Relaxed crystal structures

Ho(OH)2Cl (P21/m), relaxed in optB86b-vdW:
{"group": "P2_1/m", "cell": {"a": 6.176, "b": 3.579, "c": 6.561, "beta": 106.12}, "sites": [["Ho", "2e", 0.2161, 0.25, 0.3883], ["O", "2e", 0.0471, 0.25, 0.6616], ["O", "2e", 0.604, 0.25, 0.407], ["H", "2e", 0.1417, 0.25, 0.8087], ["H", "2e", 0.6251, 0.25, 0.2644], ["Cl", "2e", 0.7307, 0.25, 0.9295]]}

NaHoO2 (R-3m), relaxed in optB86b-vdW:
{"group": "R-3m", "cell": {"a": 3.383, "c": 16.509}, "sites": [["Na", "3a", 0, 0, 0], ["Ho", "3b", 0, 0, 0.5], ["O", "6c", 0, 0, 0.2376]]}

LiHoO2 (I41/amd), relaxed in optB86b-vdW:
{"group": "I4_1/amd", "origin": 1, "cell": {"a": 4.43, "c": 10.185}, "sites": [["Ho", "4a", 0, 0, 0], ["Li", "4b", 0, 0, 0.5], ["O", "8e", 0, 0, 0.2247]]}

Na2HoScO4 (R-3m), relaxed in optB86b-vdW:
{"group": "R-3m", "cell": {"a": 3.275, "c": 32.765}, "sites": [["Ho", "3a", 0, 0, 0], ["Sc", "3b", 0, 0, 0.5], ["Na", "6c", 0, 0, 0.2479], ["O", "6c", 0, 0, 0.3704], ["O", "6c", 0, 0, 0.134]]}

Ho2O3 (R-3c), relaxed in optB86b-vdW:
{"group": "R-3c", "cell": {"a": 5.752, "c": 14.937}, "sites": [["Ho", "12c", 0, 0, 0.3586], ["O", "18e", 0.292, 0, 0.25]]}

Ho3InO6 (R3), relaxed in optB86b-vdW:
{"group": "R3", "cell": {"a": 5.697, "c": 14.902}, "sites": [["Ho", "3a", 0, 0, 0.1086], ["Ho", "3a", 0, 0, 0.891], ["Ho", "3a", 0, 0, 0.3904], ["In", "3a", 0, 0, 0.6057], ["O", "9b", 0.3019, 0.0121, 0.0002], ["O", "9b", 0.7108, 0.0037, 0.5004]]}

HoYO3 (R32), relaxed in optB86b-vdW:
{"group": "R32", "cell": {"a": 5.77, "c": 14.962}, "sites": [["Ho", "6c", 0, 0, 0.1086], ["Y", "6c", 0, 0, 0.3909], ["O", "9d", 0.2908, 0, 0], ["O", "9e", 0.7067, 0, 0.5]]}

HoLuO3 (R32), relaxed in optB86b-vdW:
{"group": "R32", "cell": {"a": 5.699, "c": 14.893}, "sites": [["Ho", "6c", 0, 0, 0.1086], ["Lu", "6c", 0, 0, 0.3923], ["O", "9d", 0.2967, 0, 0], ["O", "9e", 0.7104, 0, 0.5]]}

Na2HoScO4 (P2/m), relaxed in optB86b-vdW:
{"group": "P2/m", "cell": {"a": 5.67, "b": 3.275, "c": 5.779, "beta": 109.1}, "sites": [["Ho", "1a", 0, 0, 0], ["Sc", "1e", 0.5, 0.5, 0], ["Na", "1f", 0, 0.5, 0.5], ["Na", "1g", 0.5, 0, 0.5], ["O", "2m", 0.7245, 0, 0.2068], ["O", "2n", 0.2502, 0.5, 0.2104]]}

HoScO3 (Cmcm), relaxed in optB86b-vdW:
{"group": "Cmcm", "cell": {"a": 3.134, "b": 10.151, "c": 7.391}, "sites": [["Ho", "4c", 0, 0.2572, 0.25], ["Sc", "4a", 0, 0, 0], ["O", "4c", 0, 0.9111, 0.25], ["O", "8f", 0, 0.6378, 0.0634]]}

HoYSc2O6 (Amm2), relaxed in optB86b-vdW:
{"group": "Amm2", "cell": {"a": 7.404, "b": 3.14, "c": 10.166}, "sites": [["Ho", "2a", 0, 0, 0.2572], ["Y", "2b", 0.5, 0, 0.7423], ["Sc", "4c", 0.2494, 0, -0.0002], ["O", "2a", 0, 0, 0.9105], ["O", "2b", 0.5, 0, 0.0878], ["O", "4c", 0.1858, 0, 0.6372], ["O", "4c", 0.3125, 0, 0.3624]]}

Ho2ScInO6 (C2/m), relaxed in optB86b-vdW:
{"group": "C2/m", "cell": {"a": 10.284, "b": 3.165, "c": 7.421, "beta": 89.4}, "sites": [["Sc", "2a", 0, 0, 0], ["In", "2c", 0, 0, 0.5], ["Ho", "4i", 0.2553, 0, 0.2479], ["O", "4i", 0.9074, 0, 0.2463], ["O", "4i", 0.6364, 0, 0.0633], ["O", "4i", 0.6456, 0, 0.4366]]}

HoLuSc2O6 (Amm2), relaxed in optB86b-vdW:
{"group": "Amm2", "cell": {"a": 7.378, "b": 3.119, "c": 10.12}, "sites": [["Ho", "2a", 0, 0, 0.2572], ["Lu", "2b", 0.5, 0, 0.7435], ["Sc", "4c", 0.2513, 0, 0.0004], ["O", "2a", 0, 0, 0.9124], ["O", "2b", 0.5, 0, 0.0927], ["O", "4c", 0.1869, 0, 0.6389], ["O", "4c", 0.3158, 0, 0.3625]]}

SmHoIn2O6 (Amm2), relaxed in rev-vdW-DF2:
{"group": "Amm2", "cell": {"a": 7.497, "b": 3.24, "c": 10.489}, "sites": [["Ho", "2a", 0, 0, 0.254], ["Sm", "2b", 0.5, 0, 0.7467], ["In", "4c", 0.2466, 0, -0.0003], ["O", "2a", 0, 0, 0.9023], ["O", "2b", 0.5, 0, 0.0879], ["O", "4c", 0.1846, 0, 0.6429], ["O", "4c", 0.3069, 0, 0.3566]]}

SmHoIn2O6 (Amm2), relaxed in optB86b-vdW:
{"group": "Amm2", "cell": {"a": 7.496, "b": 3.238, "c": 10.476}, "sites": [["Ho", "2a", 0, 0, 0.254], ["Sm", "2b", 0.5, 0, 0.7468], ["In", "4c", 0.2466, 0, -0.0002], ["O", "2a", 0, 0, 0.9025], ["O", "2b", 0.5, 0, 0.0878], ["O", "4c", 0.1845, 0, 0.643], ["O", "4c", 0.3069, 0, 0.3567]]}
